Relaxed crystal structures

Sr3Ga3SbSi2O14 (P321), relaxed in r2SCAN:
{"group": "P321", "cell": {"a": 8.286, "c": 5.091}, "sites": [["Sr", "3e", 0.4324, 0, 0], ["Ga", "3f", 0.7493, 0, 0.5], ["Sb", "1a", 0, 0, 0], ["Si", "2d", "1/3", "2/3", 0.4674], ["O", "2d", "1/3", "2/3", 0.7812], ["O", "6g", 0.094, 0.2223, 0.7711], ["O", "6g", 0.1681, 0.6952, 0.3348]]}
